Relaxed structures from a DFT study of these cases:
- an O vacancy near the interface of amorphous Al2O3 on amorphous InGaZn4O7
- an O vacancy with added F near the interface of amorphous Al2O3 on amorphous InGaZn4O7

They can include metastable forms and reference structures, such as a clean host or a free molecule. Learned potentials proposed many of the starting structures, and made any amorphous part.

A periodic cell (Al52FGa11In11O154Zn44, charge +1), relaxed in HSE06:
273
Lattice="11 0 0 0 11 0 0 0 25.5228" pbc="T T T"
Al 3.621 1.335 0.017
Zn 3.57 4.421 0.04
Zn 0.539 1.29 0.198
O 5.566 4 0.19
O 8.519 7.686 0.162
Zn 5.038 8.673 0.329
Al 10.816 4.556 0.354
Zn 2.197 7.018 0.406
Zn 10.471 7.913 0.429
Ga 6.645 0.475 0.497
O 7.026 9.716 0.55
In 7.318 5.821 0.747
O 3.162 8.861 0.765
O 2.947 5.614 1.421
O 5.881 7.263 1.409
Zn 8.626 2.203 1.472
O 3.974 1.857 1.672
O 10.444 1.528 1.838
O 7.801 3.935 1.983
O 6.866 1.331 2.108
O 10.874 4.47 2.109
O 0.846 7.598 2.098
In 7.725 8.447 2.099
In 5.721 3.169 2.275
Zn 4.39 6.532 2.41
O 8.379 6.5 2.526
Zn 1.35 5.715 2.617
Zn 2.37 8.933 2.625
Zn 10.754 10.862 2.829
O 9.535 9.327 2.926
O 1.694 10.713 2.938
Ga 3.058 0.969 3.038
Zn 0.336 2.767 3.175
O 4.875 4.874 3.288
In 8.914 4.812 3.62
Zn 10.555 7.763 3.621
O 3.763 7.93 3.64
O 6.945 9.583 3.62
O 4.394 0.027 3.847
O 2.191 2.464 3.778
Zn 6.297 0.639 3.875
O 5.578 2.55 4.354
Zn 5.286 8.931 4.449
O 1.966 5.473 4.46
In 3.434 3.866 4.648
Ga 8.617 9.997 4.574
O 10.197 3.387 4.67
O 10.254 0.141 4.782
Zn 5.762 5.708 4.822
O 9.973 6.281 4.931
O 0.921 8.386 4.93
Zn 2.604 7.331 5.116
O 7.586 5.016 5.287
O 7.666 0.406 5.362
Zn 0.904 10.302 5.42
O 6.329 7.365 5.555
Zn 4.239 0.458 5.735
In 0.376 4.824 5.726
O 8.938 8.587 5.703
Zn 9.402 1.53 5.945
Ga 8.104 6.859 5.888
O 4.648 4.639 6.081
O 2.4 0.227 6.237
In 6.444 3.215 6.197
O 5.084 9.74 6.199
O 1.808 3.595 6.671
In 10.695 7.906 6.66
O 3.246 7.743 6.877
Zn 6.619 10.81 6.925
O 5.359 1.457 7.013
Zn 1.532 1.678 7.065
O 8.181 2.448 7.152
Zn 5.34 8.145 7.254
O 0.556 6.14 7.416
O 0.694 9.508 7.45
Zn 2.777 9.59 7.481
O 10.701 1.475 7.589
O 8.775 6.947 7.699
Zn 4.687 5.122 7.972
O 6.25 4.04 8.196
Zn 2.327 6.78 8.247
O 6.758 9.627 8.444
Ga 1.971 3.848 8.532
O 5.614 6.752 8.541
Zn 4.243 1.196 8.588
Zn 9.707 2.86 8.554
Zn 0.033 10.853 8.672
Zn 7.004 2.377 8.822
O 2.562 2.134 8.901
Zn 7.301 5.62 8.864
O 3.841 10.314 8.94
Zn 10.255 5.711 8.983
O 3.12 5.131 9.118
In 8.33 8.522 9.166
O 8.788 4.471 9.341
O 0.399 4.011 9.43
O 9.508 10.134 9.707
O 2.329 7.77 9.841
O 5.694 1.406 9.938
O 8.573 2.047 10.086
Zn 5.701 10.242 10.098
O 10.451 7.137 10.267
O 1.175 10.972 10.264
O 7.546 7.082 10.415
Zn 5.533 7.276 10.406
In 2.852 9.617 10.71
Ga 8.57 0.378 10.837
In 2.152 1.695 10.988
Ga 8.434 3.678 11.122
Ga 1.09 7.272 11.069
Zn 3.478 5.103 11.248
O 4.763 8.839 11.243
Ga 5.412 2.473 11.4
O 6.614 3.895 11.354
Zn 0.42 4.399 11.402
Zn 10.79 9.98 11.422
O 7.19 10.368 11.36
O 3.711 3.182 11.501
Zn 8.99 6.956 11.741
O 3.487 0.319 11.826
O 9.611 4.936 11.845
O 4.953 6.142 11.95
O 1.716 5.778 12.048
O 1.206 8.817 12.055
O 9.791 0.431 12.188
O 0.737 2.656 12.163
O 9.419 8.652 12.657
Zn 6.477 5.296 12.783
O 8.466 2.64 12.893
Zn 4.74 7.851 12.986
Zn 7.759 9.585 13.031
O 5.638 1.629 13.133
Ga 10.196 1.981 13.138
Al 4.124 0.538 13.425
O 8.009 6.237 13.613
Zn 0.032 8.58 13.707
Zn 9.677 5.286 13.802
O 3.018 7.539 13.888
Al 2.02 6.078 14.04
Ga 7.12 2.418 14.117
Zn 4.314 3.258 14.082
O 6.35 8.327 14.105
Zn 1.575 2.691 14.157
O 2.731 4.436 14.238
O 0.239 6.668 14.243
O 3.197 1.666 14.294
O 6.188 4.064 14.338
O 4.234 9.989 14.34
O 0.206 1.25 14.432
O 10.542 3.731 14.393
O 7.221 10.639 14.612
O 1.247 9.631 14.857
Al 7.576 7.316 14.971
Al 2.865 8.925 14.952
Al 5.797 9.764 15.249
Al 0.378 0.007 15.572
O 7.805 1.886 15.768
O 9.04 7.83 15.849
Al 8.135 0.18 15.983
O 4.355 5.692 16.011
O 1.842 6.016 16.005
O 9.723 10.424 15.965
Al 10.763 3.772 16.109
Al 5.897 4.77 16.054
Al 0.204 6.706 16.066
O 4.592 3.246 16.164
Al 2.972 4.436 16.15
O 6.834 6.365 16.232
O 1.497 3.265 16.272
O 5.331 0.164 16.554
O 10.104 5.419 16.575
O 3.189 8.413 16.596
O 6.357 8.898 16.696
O 7.393 4.15 16.973
Al 9.737 8.965 16.967
O 0.91 0.545 17.077
Al 4.839 1.782 17.11
O 0.334 8.185 17.078
O 9.855 2.87 17.245
Al 3.503 6.498 17.395
Al 1.616 2.008 17.541
Al 7.965 2.536 17.52
Al 8.533 5.382 17.504
O 7.74 0.007 17.727
Al 6.414 7.461 17.785
Al 1.926 8.651 17.83
O 3.285 1.54 17.948
O 3.08 4.728 17.934
Al 6.082 10.243 17.965
O 6.17 2.331 18.206
O 5.016 6.573 18.433
O 7.778 6.608 18.552
O 2.42 7.196 18.628
O 9.495 9.438 18.667
O 2.218 10.031 18.844
O 1.09 2.943 18.945
O 8.789 1.901 19.09
Al 10.189 3.082 19.092
O 9.166 4.584 19.071
O 5.995 8.825 19.076
Al 8.942 0.14 19.229
Al 3.327 0.338 19.245
O 5.087 0.129 19.314
Al 2.523 4.184 19.48
Al 5.744 3.098 19.712
O 6.45 4.694 20.039
O 3.951 3.103 20.11
O 1.152 5.291 20.073
Al 8.178 5.644 20.101
Al 5.19 5.934 20.065
Al 10.019 8.51 20.054
O 0.742 8.41 20.167
O 10.684 0.25 20.266
Al 2.039 6.959 20.333
O 9.34 7.003 20.446
Al 1.189 10.144 20.423
O 3.581 5.569 20.642
Al 5.052 8.643 20.56
O 7.766 10.811 20.558
Al 6.11 0.341 20.827
O 2.459 0.411 20.794
O 10.506 3.036 20.957
O 3.331 8.32 20.984
O 5.916 2.063 21.142
O 5.857 7.154 21.185
Al 0.595 4.34 21.406
O 9.527 9.184 21.641
O 5.314 9.99 21.648
Al 10.753 1.42 21.66
Al 4.274 2.618 21.841
O 2.203 3.753 22.044
O 8.348 5.553 21.972
O 1.852 6.628 22.139
Al 9.031 7.308 22.162
Al 8.407 10.477 22.223
O 0.949 10.079 22.373
O 9.252 1.117 22.536
Al 3.288 5.323 22.502
Al 2.356 0.311 22.583
Al 3 8.048 22.749
O 3.965 1.145 22.782
O 4.737 4.064 22.826
O 1.079 1.623 22.917
O 10.778 4.802 22.937
O 6.849 0.316 23.008
O 7.637 7.931 22.985
Al 5.987 7.215 23.063
Al 8.997 4.516 23.154
O 4.23 6.796 23.177
O 10.438 7.479 23.253
O 7.617 3.377 23.427
Al 10.614 9.298 23.356
Al 5.08 10.56 23.367
O 3.271 9.823 23.471
Al 7.92 1.629 23.563
Al 0.833 6.365 23.643
Al 1.675 3.238 23.76
O 8.964 9.926 23.89
Al 6.067 4.223 23.988
O 2.255 5.076 24.084
O 5.761 8.854 24.071
O 6.606 5.871 24.205
O 1.94 7.851 24.215
Al 7.701 8.86 24.543
O 3.05 2.756 24.77
F 9.17 4.684 25.027
Al 2.105 9.568 24.973
O 5.049 0.388 25.079
O 0.391 3.131 25.076
O 0.286 9.518 25.076
O 8.014 1.472 25.284
O 2.168 0.33 25.414
O 0.291 6.147 25.397

A periodic cell (Al52Ga11In11O155Zn44), relaxed in r2SCAN:
273
Lattice="11 0 0 0 11 0 0 0 25.5228" pbc="T T T"
Al 3.652 1.325 0.04
O 9.038 4.329 0.015
Zn 3.691 4.385 0.01
O 5.654 3.874 0.118
O 8.569 7.664 0.161
Zn 0.595 1.344 0.28
Al 10.725 4.518 0.412
Zn 2.238 6.956 0.405
Zn 10.525 7.857 0.431
Zn 5.122 8.6 0.397
Ga 6.662 0.456 0.577
In 7.577 5.712 0.637
O 7.021 9.675 0.594
O 3.236 8.843 0.777
Zn 8.635 2.639 1.168
O 3.057 5.577 1.399
O 6.059 7.133 1.429
O 3.925 1.876 1.697
O 10.411 1.609 1.816
O 6.825 1.371 2.138
O 0.937 7.569 2.052
In 7.779 8.392 2.131
O 10.967 4.466 2.201
In 5.677 3.164 2.329
O 7.643 4.037 2.255
Zn 4.499 6.489 2.394
Zn 1.448 5.671 2.61
O 8.847 6.636 2.647
Zn 2.381 8.903 2.626
Zn 10.684 10.947 2.783
O 9.557 9.377 2.944
O 1.66 10.683 3.005
Ga 3.048 0.944 3.063
Zn 0.34 2.762 3.194
O 4.848 4.852 3.369
Zn 10.505 7.66 3.483
O 3.812 7.891 3.609
In 8.961 4.823 3.701
O 6.966 9.535 3.654
Zn 6.334 0.561 3.825
O 2.167 2.41 3.842
O 4.41 10.945 3.789
Zn 5.26 8.956 4.449
O 5.389 2.461 4.467
O 1.982 5.456 4.488
Ga 8.669 9.997 4.6
O 10.216 3.359 4.748
In 3.433 3.814 4.729
O 10.297 0.165 4.794
O 0.946 8.366 4.8
Zn 5.742 5.753 4.859
O 9.975 6.292 5.127
Zn 2.632 7.292 5.077
Zn 1.045 10.324 5.196
O 7.67 0.417 5.341
O 7.564 5.022 5.324
O 6.365 7.392 5.587
Zn 4.359 0.608 5.652
In 0.401 4.819 5.783
O 8.939 8.644 5.829
Zn 9.45 1.579 5.901
Ga 8.142 6.864 5.95
O 2.494 0.277 6.135
O 4.665 4.668 6.135
In 6.459 3.247 6.201
O 5.033 9.778 6.21
In 10.796 7.944 6.57
O 1.871 3.576 6.675
O 3.292 7.716 6.833
Zn 6.655 10.786 6.9
Zn 1.544 1.644 7.002
O 5.447 1.455 7.083
O 8.22 2.46 7.136
Zn 5.386 8.156 7.249
Zn 2.923 9.628 7.327
O 0.833 9.52 7.393
O 0.613 6.176 7.459
O 10.739 1.487 7.59
O 8.738 6.878 7.771
Zn 4.708 5.12 8.011
O 6.272 4.029 8.244
Zn 2.381 6.809 8.238
O 6.764 9.598 8.416
Zn 9.721 2.866 8.529
Ga 2.005 3.83 8.535
Zn 4.251 1.173 8.577
O 5.614 6.763 8.554
Zn 0.088 10.823 8.603
Zn 7 2.312 8.773
O 2.593 2.116 8.91
Zn 7.325 5.62 8.857
Zn 10.268 5.731 8.945
O 3.874 10.289 8.918
O 3.139 5.12 9.153
In 8.356 8.501 9.163
O 8.824 4.466 9.344
O 0.424 4.004 9.422
O 9.552 10.129 9.67
O 5.699 1.379 9.947
O 2.385 7.709 9.883
O 8.574 2.031 10.057
Zn 5.708 10.222 10.063
O 1.179 10.957 10.24
O 10.449 7.142 10.269
O 7.54 7.07 10.443
Zn 5.537 7.282 10.408
In 2.858 9.605 10.671
Ga 8.587 0.36 10.795
In 2.145 1.692 10.979
Ga 8.436 3.672 11.09
Ga 1.09 7.256 11.073
Zn 3.473 5.116 11.212
O 6.615 3.901 11.344
O 4.777 8.847 11.257
O 7.217 10.317 11.309
Ga 5.419 2.475 11.38
Zn 0.419 4.393 11.375
Zn 10.807 9.976 11.39
O 3.721 3.195 11.573
Zn 8.995 6.941 11.74
O 3.475 0.308 11.814
O 9.615 4.928 11.843
O 4.941 6.139 11.952
O 1.708 5.762 12.066
O 1.201 8.81 12.056
O 9.786 0.405 12.179
O 0.725 2.651 12.163
O 9.403 8.632 12.673
Zn 6.481 5.304 12.755
O 8.451 2.627 12.866
Zn 4.728 7.842 12.978
Zn 7.746 9.577 13.005
O 5.63 1.606 13.114
Ga 10.178 1.968 13.121
Al 4.111 0.531 13.411
O 8.008 6.218 13.61
Zn 0.022 8.59 13.698
Zn 9.68 5.275 13.788
O 3.008 7.523 13.888
Zn 4.268 3.275 13.986
Al 1.998 6.066 14.026
Ga 7.093 2.418 14.081
O 6.336 8.313 14.104
Zn 1.55 2.673 14.157
O 0.225 6.666 14.242
O 3.179 1.658 14.291
O 6.151 4.062 14.307
O 2.675 4.412 14.257
O 4.221 9.98 14.328
O 0.182 1.241 14.433
O 10.525 3.709 14.382
O 7.203 10.634 14.586
Al 2.856 8.918 14.942
O 1.239 9.628 14.859
Al 7.578 7.31 14.953
Al 5.784 9.759 15.236
Al 0.361 -0.001 15.578
O 7.78 1.887 15.728
Al 8.131 0.184 15.946
O 9.037 7.806 15.861
O 9.703 10.402 15.945
Al 5.862 4.755 16.025
O 4.329 5.684 15.999
O 1.825 6.017 16.026
O 4.542 3.238 16.128
Al 10.714 3.74 16.103
Al 0.176 6.698 16.065
Al 2.943 4.405 16.156
O 6.836 6.35 16.218
O 1.443 3.253 16.331
O 10.068 5.396 16.544
O 5.287 0.157 16.553
O 3.181 8.412 16.592
O 6.386 8.923 16.685
O 7.351 4.131 16.958
Al 9.721 8.96 16.978
O 0.847 0.539 17.104
Al 4.77 1.781 17.081
O 0.319 8.182 17.083
O 9.797 2.822 17.233
Al 8.466 5.412 17.432
Al 3.466 6.495 17.372
Al 7.898 2.499 17.498
Al 1.534 2.004 17.619
O 7.734 0.076 17.709
Al 6.386 7.485 17.768
Al 1.915 8.656 17.832
O 3.063 4.704 17.944
O 3.23 1.554 17.964
Al 6.074 10.274 17.97
O 6.119 2.313 18.166
O 4.996 6.575 18.402
O 7.763 6.644 18.518
O 2.404 7.194 18.627
O 9.479 9.467 18.673
O 2.216 10.039 18.841
O 9.155 4.626 19.022
O 8.718 1.946 19.145
O 0.954 2.898 19.06
Al 10.102 3.109 19.061
O 5.969 8.834 19.055
Al 8.93 0.172 19.242
O 5.089 0.139 19.338
Al 3.332 0.343 19.258
Al 2.592 4.233 19.541
Al 5.748 3.076 19.69
O 6.45 4.684 19.969
Al 8.158 5.683 20.044
Al 5.199 5.925 20.03
O 3.961 3.079 20.105
O 1.153 5.292 20.062
Al 9.994 8.537 20.078
O 0.724 8.428 20.155
O 10.685 0.322 20.253
Al 2.013 6.992 20.337
O 9.306 7.034 20.447
Al 1.18 10.165 20.427
O 3.594 5.552 20.619
Al 5.045 8.627 20.554
O 7.761 10.789 20.555
O 2.46 0.418 20.796
Al 6.111 0.327 20.884
O 3.317 8.316 20.973
O 5.946 2.063 21.128
O 5.876 7.134 21.148
O 10.284 3.15 21.197
Al 0.662 4.352 21.42
Al 10.75 1.406 21.709
O 9.573 9.228 21.652
O 5.314 9.945 21.664
Al 4.31 2.61 21.849
O 8.381 5.449 21.867
O 2.246 3.739 22.02
O 1.859 6.617 22.135
Al 9.051 7.174 22.201
Al 8.397 10.431 22.232
O 0.951 10.101 22.364
Al 3.341 5.322 22.51
Al 2.374 0.311 22.591
O 9.258 1.07 22.559
Al 9.181 4.108 22.572
O 4.004 1.113 22.753
O 4.799 4.07 22.786
Al 2.997 8.044 22.757
O 1.101 1.648 22.899
O 10.835 4.82 22.932
O 6.839 0.289 22.975
O 7.67 7.899 22.963
O 4.247 6.811 23.136
Al 6.008 7.191 23.057
O 10.465 7.469 23.238
O 7.7 3.3 23.272
Al 10.611 9.291 23.359
Al 5.09 10.522 23.401
O 3.274 9.813 23.48
Al 7.917 1.575 23.586
Al 0.837 6.331 23.666
Al 1.728 3.253 23.794
Al 6.183 4.195 23.932
O 8.95 9.906 23.911
O 2.327 5.065 24.071
O 5.793 8.82 24.093
O 6.591 5.866 24.159
O 1.967 7.822 24.237
Al 7.712 8.819 24.562
O 3.145 2.726 24.71
Al 2.131 9.545 25.011
O 5.072 0.362 25.101
O 0.511 3.155 25.123
O 0.308 9.487 25.072
O 7.987 1.441 25.296
O 2.185 0.321 25.442
O 0.303 6.09 25.4
